Relaxed structures from a DFT study of the reaction In (second layer) + Ge (top layer) → In (top layer) + Ge (second layer) (direct exchange between the top two layers; the two bonded atoms swap places directly, with no adatom or vacancy to help) on clean Ge(001)-2×1

They can include metastable forms and reference structures, such as a clean host or a free molecule. Learned potentials proposed many of the starting structures, and made any amorphous part.

A slab (Ge111H32In, net moment 1 μB), relaxed in r2SCAN+rVV10 with the first 64 atoms held:
144
Lattice="16.001 0 0 0 16.001 0 0 0 22.5" pbc="T T F"
H 2 0.829 6
H 6 0.829 6
H 10.001 0.829 6
H 14.001 0.829 6
H 2 3.171 6
H 6 3.171 6
H 10.001 3.171 6
H 14.001 3.171 6
H 2 4.829 6
H 6 4.829 6
H 10.001 4.829 6
H 14.001 4.829 6
H 2 7.171 6
H 6 7.171 6
H 10.001 7.171 6
H 14.001 7.171 6
H 2 8.83 6
H 6 8.83 6
H 10.001 8.83 6
H 14.001 8.83 6
H 2 11.172 6
H 6 11.172 6
H 10.001 11.172 6
H 14.001 11.172 6
H 2 12.83 6
H 6 12.83 6
H 10.001 12.83 6
H 14.001 12.83 6
H 2 15.172 6
H 6 15.172 6
H 10.001 15.172 6
H 14.001 15.172 6
Ge 2 2 7
Ge 6 2 7
Ge 10.001 2 7
Ge 14.001 2 7
Ge 2 6 7
Ge 6 6 7
Ge 10.001 6 7
Ge 14.001 6 7
Ge 2 10.001 7
Ge 6 10.001 7
Ge 10.001 10.001 7
Ge 14.001 10.001 7
Ge 2 14.001 7
Ge 6 14.001 7
Ge 10.001 14.001 7
Ge 14.001 14.001 7
Ge 0 2 8.414
Ge 4 2 8.414
Ge 8.001 2 8.414
Ge 12.001 2 8.414
Ge 0 6 8.414
Ge 4 6 8.414
Ge 8.001 6 8.414
Ge 12.001 6 8.414
Ge 0 10.001 8.414
Ge 4 10.001 8.414
Ge 8.001 10.001 8.414
Ge 12.001 10.001 8.414
Ge 0 14.001 8.414
Ge 4 14.001 8.414
Ge 8.001 14.001 8.414
Ge 12.001 14.001 8.414
Ge 7.99 0.002 9.824
Ge 12.071 -0.001 9.82
Ge 4.002 3.993 9.817
Ge 7.941 4.006 9.837
Ge 11.995 4.008 9.836
Ge 15.924 3.999 9.819
Ge 4.058 8.004 9.818
Ge 7.989 7.995 9.84
Ge 12.057 7.997 9.83
Ge 15.982 8.004 9.82
Ge 4.025 11.996 9.828
Ge 7.942 12.001 9.825
Ge 12.027 12.008 9.817
Ge 15.951 12.002 9.817
Ge 4.068 15.998 9.82
Ge 15.998 15.999 9.818
Ge 10.04 0.018 11.14
Ge 1.954 3.992 11.133
Ge 2.023 8.002 11.136
Ge 1.978 11.993 11.144
Ge 9.984 12.024 11.131
Ge 2.04 15.997 11.142
Ge 9.96 4.081 11.191
Ge 10.037 8.007 11.173
Ge 5.951 3.995 11.319
Ge 13.961 4.008 11.33
Ge 6.013 7.992 11.328
Ge 14.03 8 11.327
Ge 5.982 11.97 11.341
Ge 13.987 12.006 11.313
Ge 6.033 15.986 11.328
Ge 14.045 15.991 11.313
Ge 2.008 1.997 12.531
Ge 10.035 2.04 12.51
Ge 1.916 5.995 12.505
Ge 2.018 9.995 12.539
Ge 10.028 10.036 12.515
Ge 2.011 13.996 12.528
Ge 10.011 14.023 12.536
Ge 9.959 6.051 12.659
Ge 5.988 1.99 12.782
Ge 14.029 1.987 12.76
Ge 5.855 5.986 12.76
Ge 13.989 6.007 12.803
Ge 6.043 9.97 12.821
Ge 14.025 10.014 12.767
Ge 6 13.979 12.785
Ge 14.019 13.997 12.781
Ge 11.959 1.831 14.087
Ge 3.914 1.861 14.14
Ge 8.111 1.927 14.072
Ge 0.093 2.117 14.121
Ge 0.055 5.864 14.127
Ge 3.801 6.121 14.073
Ge 3.935 9.847 14.138
Ge 11.956 9.887 14.101
Ge 0.096 10.128 14.121
Ge 8.173 10.071 14.125
Ge 8.074 13.766 14.134
Ge 0.101 13.862 14.123
Ge 3.918 14.111 14.127
Ge 11.934 14.113 14.117
Ge 11.933 6.177 14.159
In 7.826 5.919 14.421
Ge 2.977 3.985 14.906
Ge 11.195 3.97 14.929
Ge 0.972 7.994 14.91
Ge 3.026 11.976 14.913
Ge 11.026 11.991 14.909
Ge 9.04 15.842 14.885
Ge 0.998 15.992 14.91
Ge 9.085 8.039 15.123
Ge 8.815 3.78 15.514
Ge 0.594 3.989 15.738
Ge 3.359 7.969 15.733
Ge 8.643 11.938 15.747
Ge 0.635 11.993 15.739
Ge 3.386 15.984 15.743
Ge 11.416 15.982 15.732
Ge 11.513 8.076 15.779

A slab (Ge111H32In, net moment 1 μB), relaxed in r2SCAN+rVV10 with the first 64 atoms held:
144
Lattice="16.001 0 0 0 16.001 0 0 0 22.5" pbc="T T F"
H 2 0.829 6
H 6 0.829 6
H 10.001 0.829 6
H 14.001 0.829 6
H 2 3.171 6
H 6 3.171 6
H 10.001 3.171 6
H 14.001 3.171 6
H 2 4.829 6
H 6 4.829 6
H 10.001 4.829 6
H 14.001 4.829 6
H 2 7.171 6
H 6 7.171 6
H 10.001 7.171 6
H 14.001 7.171 6
H 2 8.83 6
H 6 8.83 6
H 10.001 8.83 6
H 14.001 8.83 6
H 2 11.172 6
H 6 11.172 6
H 10.001 11.172 6
H 14.001 11.172 6
H 2 12.83 6
H 6 12.83 6
H 10.001 12.83 6
H 14.001 12.83 6
H 2 15.172 6
H 6 15.172 6
H 10.001 15.172 6
H 14.001 15.172 6
Ge 2 2 7
Ge 6 2 7
Ge 10.001 2 7
Ge 14.001 2 7
Ge 2 6 7
Ge 6 6 7
Ge 10.001 6 7
Ge 14.001 6 7
Ge 2 10.001 7
Ge 6 10.001 7
Ge 10.001 10.001 7
Ge 14.001 10.001 7
Ge 2 14.001 7
Ge 6 14.001 7
Ge 10.001 14.001 7
Ge 14.001 14.001 7
Ge 0 2 8.414
Ge 4 2 8.414
Ge 8.001 2 8.414
Ge 12.001 2 8.414
Ge 0 6 8.414
Ge 4 6 8.414
Ge 8.001 6 8.414
Ge 12.001 6 8.414
Ge 0 10.001 8.414
Ge 4 10.001 8.414
Ge 8.001 10.001 8.414
Ge 12.001 10.001 8.414
Ge 0 14.001 8.414
Ge 4 14.001 8.414
Ge 8.001 14.001 8.414
Ge 12.001 14.001 8.414
Ge 4.014 -0.001 9.823
Ge 7.946 0.002 9.832
Ge 15.94 -0.001 9.819
Ge 4.069 3.998 9.826
Ge 7.995 4.002 9.836
Ge 12.049 4.001 9.838
Ge 15.987 3.999 9.822
Ge 4.012 8.002 9.819
Ge 7.951 7.998 9.828
Ge 12.015 7.999 9.826
Ge 15.94 8.002 9.819
Ge 4.053 12.003 9.813
Ge 7.982 12 9.819
Ge 12.067 12 9.817
Ge 15.988 12.003 9.82
Ge 12.013 15.998 9.826
Ge 1.967 0.002 11.142
Ge 2.033 3.998 11.139
Ge 1.969 7.999 11.141
Ge 2.029 12.005 11.141
Ge 10.031 12.007 11.128
Ge 9.979 0.015 11.163
Ge 10.026 3.987 11.192
Ge 9.982 7.969 11.165
Ge 5.969 0.011 11.327
Ge 13.975 0 11.318
Ge 6.034 3.989 11.339
Ge 14.031 3.991 11.324
Ge 5.972 7.998 11.315
Ge 13.976 8.003 11.321
Ge 6.015 12.018 11.308
Ge 14.034 12.011 11.322
Ge 1.996 2.001 12.533
Ge 1.994 5.998 12.528
Ge 1.998 10.002 12.524
Ge 10.017 9.994 12.509
Ge 1.998 14.003 12.532
Ge 10.006 13.991 12.528
Ge 9.953 1.983 12.592
Ge 9.966 6.005 12.605
Ge 5.952 10.014 12.75
Ge 6.017 1.989 12.814
Ge 13.988 1.987 12.784
Ge 5.979 6.009 12.777
Ge 14.007 6 12.77
Ge 14.017 10.012 12.773
Ge 5.988 14.006 12.778
Ge 14 14.008 12.785
Ge 0.076 1.868 14.119
Ge 3.913 2.135 14.122
Ge 3.903 5.868 14.12
Ge 0.082 6.124 14.116
Ge 0.091 9.876 14.121
Ge 8.047 10.044 14.051
Ge 3.899 10.137 14.129
Ge 11.932 10.175 14.099
Ge 3.909 13.881 14.127
Ge 11.911 13.904 14.122
Ge 0.083 14.136 14.126
Ge 8.072 14.147 14.111
Ge 8.065 1.851 14.187
Ge 11.93 2.146 14.16
Ge 11.962 5.796 14.151
Ge 8.012 6.004 14.165
Ge 3.008 0.011 14.912
Ge 10.985 0.025 14.919
Ge 0.977 3.995 14.909
Ge 3.01 7.998 14.905
Ge 11.195 7.99 14.871
Ge 0.986 12.008 14.91
Ge 9.018 12.081 14.91
Ge 8.766 8.048 15.234
In 9.173 3.939 15.318
Ge 0.618 0.005 15.739
Ge 3.369 4.001 15.738
Ge 0.619 7.997 15.728
Ge 3.376 12.01 15.742
Ge 11.408 12.024 15.744
Ge 8.602 15.962 15.736
Ge 11.812 3.985 15.887

A slab (Ge111H32In, net moment 1 μB), relaxed in r2SCAN+rVV10 with the first 64 atoms held:
144
Lattice="16.001 0 0 0 16.001 0 0 0 22.5" pbc="T T F"
H 2 0.829 6
H 6 0.829 6
H 10.001 0.829 6
H 14.001 0.829 6
H 2 3.171 6
H 6 3.171 6
H 10.001 3.171 6
H 14.001 3.171 6
H 2 4.829 6
H 6 4.829 6
H 10.001 4.829 6
H 14.001 4.829 6
H 2 7.171 6
H 6 7.171 6
H 10.001 7.171 6
H 14.001 7.171 6
H 2 8.83 6
H 6 8.83 6
H 10.001 8.83 6
H 14.001 8.83 6
H 2 11.172 6
H 6 11.172 6
H 10.001 11.172 6
H 14.001 11.172 6
H 2 12.83 6
H 6 12.83 6
H 10.001 12.83 6
H 14.001 12.83 6
H 2 15.172 6
H 6 15.172 6
H 10.001 15.172 6
H 14.001 15.172 6
Ge 2 2 7
Ge 6 2 7
Ge 10.001 2 7
Ge 14.001 2 7
Ge 2 6 7
Ge 6 6 7
Ge 10.001 6 7
Ge 14.001 6 7
Ge 2 10.001 7
Ge 6 10.001 7
Ge 10.001 10.001 7
Ge 14.001 10.001 7
Ge 2 14.001 7
Ge 6 14.001 7
Ge 10.001 14.001 7
Ge 14.001 14.001 7
Ge 0 2 8.414
Ge 4 2 8.414
Ge 8.001 2 8.414
Ge 12.001 2 8.414
Ge 0 6 8.414
Ge 4 6 8.414
Ge 8.001 6 8.414
Ge 12.001 6 8.414
Ge 0 10.001 8.414
Ge 4 10.001 8.414
Ge 8.001 10.001 8.414
Ge 12.001 10.001 8.414
Ge 0 14.001 8.414
Ge 4 14.001 8.414
Ge 8.001 14.001 8.414
Ge 12.001 14.001 8.414
Ge 4.025 0.004 9.828
Ge 7.941 0 9.826
Ge 15.952 0 9.817
Ge 4.057 3.997 9.82
Ge 7.988 4.007 9.84
Ge 12.057 4.003 9.828
Ge 15.983 3.998 9.819
Ge 4.002 8.008 9.817
Ge 7.939 7.995 9.838
Ge 11.994 7.991 9.837
Ge 15.926 8.002 9.819
Ge 0 12.004 9.817
Ge 4.066 12.003 9.822
Ge 7.989 11.999 9.825
Ge 12.071 12.001 9.819
Ge 12.026 15.993 9.817
Ge 1.978 0.008 11.144
Ge 2.023 4.002 11.138
Ge 1.954 8.01 11.135
Ge 2.039 12.007 11.146
Ge 10.04 11.981 11.139
Ge 9.982 15.974 11.131
Ge 10.037 3.991 11.171
Ge 9.958 7.913 11.192
Ge 5.981 0.03 11.343
Ge 6.013 4.009 11.33
Ge 14.03 4.001 11.325
Ge 5.95 8.007 11.321
Ge 13.961 7.992 11.328
Ge 6.031 12.016 11.331
Ge 14.047 12.011 11.311
Ge 13.988 15.998 11.311
Ge 2.016 2.007 12.537
Ge 10.028 1.961 12.512
Ge 1.915 6.008 12.51
Ge 2.007 10.005 12.532
Ge 10.04 9.956 12.507
Ge 2.009 14.009 12.532
Ge 10.013 13.976 12.54
Ge 9.959 5.942 12.662
Ge 6.04 2.031 12.824
Ge 14.026 1.988 12.767
Ge 5.855 6.016 12.762
Ge 13.99 5.994 12.801
Ge 5.986 10.011 12.787
Ge 14.033 10.013 12.757
Ge 5.999 14.023 12.789
Ge 14.021 14.006 12.775
Ge 0.095 1.872 14.121
Ge 8.174 1.932 14.121
Ge 11.955 2.119 14.1
Ge 3.929 2.155 14.138
Ge 3.802 5.881 14.077
Ge 0.052 6.135 14.13
Ge 0.093 9.881 14.122
Ge 3.908 10.141 14.144
Ge 8.116 10.075 14.067
Ge 11.965 10.172 14.084
Ge 3.916 13.892 14.132
Ge 11.94 13.895 14.117
Ge 0.096 14.138 14.125
Ge 8.073 14.238 14.139
Ge 11.934 5.827 14.158
In 7.824 6.087 14.428
Ge 3.02 0.025 14.916
Ge 11.028 0.015 14.909
Ge 0.969 4.005 14.914
Ge 2.974 8.015 14.91
Ge 11.197 8.035 14.927
Ge 0.988 12.009 14.915
Ge 9.052 12.162 14.881
Ge 9.09 3.966 15.118
Ge 8.817 8.228 15.516
Ge 0.627 0.008 15.74
Ge 8.646 0.067 15.749
Ge 3.355 4.032 15.735
Ge 0.589 8.01 15.742
Ge 3.376 12.02 15.747
Ge 11.43 12.023 15.727
Ge 11.516 3.929 15.78

A slab (Ge111H32In, net moment 1 μB), relaxed in r2SCAN+rVV10 with the first 64 atoms held:
144
Lattice="16.001 0 0 0 16.001 0 0 0 22.5" pbc="T T F"
H 2 0.829 6
H 6 0.829 6
H 10.001 0.829 6
H 14.001 0.829 6
H 2 3.171 6
H 6 3.171 6
H 10.001 3.171 6
H 14.001 3.171 6
H 2 4.829 6
H 6 4.829 6
H 10.001 4.829 6
H 14.001 4.829 6
H 2 7.171 6
H 6 7.171 6
H 10.001 7.171 6
H 14.001 7.171 6
H 2 8.83 6
H 6 8.83 6
H 10.001 8.83 6
H 14.001 8.83 6
H 2 11.172 6
H 6 11.172 6
H 10.001 11.172 6
H 14.001 11.172 6
H 2 12.83 6
H 6 12.83 6
H 10.001 12.83 6
H 14.001 12.83 6
H 2 15.172 6
H 6 15.172 6
H 10.001 15.172 6
H 14.001 15.172 6
Ge 2 2 7
Ge 6 2 7
Ge 10.001 2 7
Ge 14.001 2 7
Ge 2 6 7
Ge 6 6 7
Ge 10.001 6 7
Ge 14.001 6 7
Ge 2 10.001 7
Ge 6 10.001 7
Ge 10.001 10.001 7
Ge 14.001 10.001 7
Ge 2 14.001 7
Ge 6 14.001 7
Ge 10.001 14.001 7
Ge 14.001 14.001 7
Ge 0 2 8.414
Ge 4 2 8.414
Ge 8.001 2 8.414
Ge 12.001 2 8.414
Ge 0 6 8.414
Ge 4 6 8.414
Ge 8.001 6 8.414
Ge 12.001 6 8.414
Ge 0 10.001 8.414
Ge 4 10.001 8.414
Ge 8.001 10.001 8.414
Ge 12.001 10.001 8.414
Ge 0 14.001 8.414
Ge 4 14.001 8.414
Ge 8.001 14.001 8.414
Ge 12.001 14.001 8.414
Ge 4.01 0 9.823
Ge 7.932 0 9.821
Ge 12.015 -0.001 9.824
Ge 15.938 0 9.821
Ge 4.055 3.995 9.813
Ge 7.994 4.002 9.828
Ge 12.054 4.002 9.83
Ge 15.988 3.998 9.818
Ge 4.019 8 9.829
Ge 7.956 8.001 9.831
Ge 12.015 8 9.834
Ge 15.936 8.001 9.822
Ge 4.055 12.007 9.813
Ge 7.995 12 9.829
Ge 12.054 11.999 9.83
Ge 15.988 12.004 9.818
Ge 1.966 0.001 11.143
Ge 9.964 -0.001 11.137
Ge 2.03 4 11.139
Ge 1.968 8 11.141
Ge 2.03 12.004 11.139
Ge 10.03 4.022 11.176
Ge 9.978 7.998 11.18
Ge 10.03 11.978 11.177
Ge 5.965 0 11.327
Ge 13.974 0 11.325
Ge 6.02 3.98 11.304
Ge 14.035 3.996 11.316
Ge 5.987 8 11.329
Ge 13.977 8.001 11.336
Ge 6.019 12.02 11.304
Ge 14.035 12.004 11.316
Ge 1.999 2.002 12.53
Ge 10.004 1.995 12.533
Ge 1.997 5.999 12.529
Ge 1.998 10.003 12.526
Ge 2 14.001 12.533
Ge 10.003 14.004 12.539
Ge 10.023 6.018 12.599
Ge 10.024 9.98 12.595
Ge 5.997 1.996 12.79
Ge 14.009 1.999 12.78
Ge 5.971 5.97 12.753
Ge 14.004 5.981 12.778
Ge 5.969 10.03 12.753
Ge 14.004 10.019 12.78
Ge 5.997 14.005 12.788
Ge 14.009 14.001 12.78
Ge 8.081 1.815 14.129
Ge 0.088 1.871 14.127
Ge 3.91 2.129 14.126
Ge 11.926 2.117 14.12
Ge 3.908 5.862 14.12
Ge 8.006 5.92 14.138
Ge 0.083 6.126 14.115
Ge 0.085 9.871 14.113
Ge 3.906 10.136 14.119
Ge 8.009 10.091 14.131
Ge 3.912 13.871 14.128
Ge 11.929 13.882 14.124
Ge 0.087 14.127 14.128
Ge 8.077 14.193 14.135
Ge 11.954 5.901 14.151
Ge 11.953 10.098 14.15
Ge 3.01 -0.001 14.912
Ge 11.023 -0.001 14.924
Ge 9.049 3.889 14.883
Ge 0.983 4.002 14.914
Ge 3.018 7.999 14.899
Ge 0.984 11.996 14.912
Ge 9.051 12.12 14.884
In 9.101 8.008 15.264
Ge 11.73 8 15.445
Ge 0.621 -0.001 15.74
Ge 3.376 3.998 15.741
Ge 11.423 3.994 15.723
Ge 0.624 7.999 15.724
Ge 3.377 12 15.741
Ge 11.423 12.005 15.724
Ge 8.632 0.005 15.765
